Relaxed surfaces of ZnSnO3 (R-3)

Miller indices refer to the conventional cell with roughly a = 5.3 Å, c = 14.1 Å. A slab's termination, or an adsorbate's site, needn't be the most stable one. Unless it was free, the lattice is the bulk crystal's, which may come from another functional.

A (0001) slab (18 O, 6 Sn and 6 Zn atoms), relaxed in r2SCAN+rVV10:
30
Lattice="5.2928 0 0 -2.6464 4.5837 0 0 0 27.3993" pbc="T T F"
Zn 0 0 7.717
O 1.873 0.062 7.889
O 4.303 1.591 7.889
O 1.763 2.931 7.889
Sn 0 3.056 8.862
Sn 2.646 1.528 9.14
O 0.861 1.663 10.171
O -1.637 3.007 10.171
O 0.776 4.498 10.171
Zn 0 0 10.957
Zn 0 3.056 11.825
O 1.593 0.022 12.564
O 4.477 1.369 12.564
O 1.869 3.193 12.564
Sn 2.646 1.528 13.433
Sn 0 0 13.966
O 3.462 0.159 14.835
O 1.053 1.506 14.835
O 3.424 2.919 14.835
Zn 0 3.056 15.574
Zn 2.646 1.528 16.442
O -0.776 1.614 17.229
O 1.637 3.105 17.229
O -0.861 4.449 17.229
Sn 0 0 18.259
Sn 0 3.056 18.538
O 0.774 1.466 19.51
O -1.763 3.181 19.51
O 0.99 4.52 19.51
Zn 2.646 1.528 19.682

A (0001) slab (30 O, 10 Sn and 10 Zn atoms), relaxed in r2SCAN+rVV10 with the first 20 atoms held:
50
Lattice="5.2928 0 0 -2.6464 4.5837 0 0 0 36.7258" pbc="T T F"
Sn 0 0 13.943
O 3.475 0.161 14.844
O 1.049 1.494 14.844
O 3.416 2.928 14.844
Zn 0 3.056 15.596
Zn 2.646 1.528 16.466
O -0.77 1.655 17.218
O 1.598 3.09 17.218
O -0.828 4.422 17.218
Sn 0 0 18.119
Sn 0 3.056 18.606
O 0.77 1.401 19.508
O -1.818 3.217 19.508
O 1.049 4.55 19.508
Zn 2.646 1.528 20.259
Zn 0 0 21.13
O 1.877 0.127 21.881
O 4.244 1.562 21.881
O 1.818 2.895 21.881
Sn 0 3.056 22.783
Zn 0 0 7.715
O 1.873 0.063 7.888
O 4.302 1.591 7.888
O 1.764 2.931 7.888
Sn 0 3.056 8.859
Sn 2.646 1.528 9.14
O 0.86 1.663 10.169
O -1.636 3.007 10.169
O 0.776 4.497 10.169
Zn 0 0 10.947
Zn 0 3.056 11.824
O 1.599 0.026 12.561
O 4.471 1.372 12.561
O 1.869 3.186 12.561
Sn 2.646 1.528 13.453
Sn 2.646 1.528 23.273
O 0.822 1.684 24.165
O -1.599 3.03 24.165
O 0.777 4.454 24.165
Zn 0 0 24.902
Zn 0 3.056 25.779
O 1.636 0.048 26.557
O 4.433 1.393 26.557
O 1.87 3.142 26.557
Sn 2.646 1.528 27.585
Sn 0 0 27.866
O 3.529 0.125 28.837
O 0.99 1.465 28.837
O 3.42 2.993 28.837
Zn 0 3.056 29.01
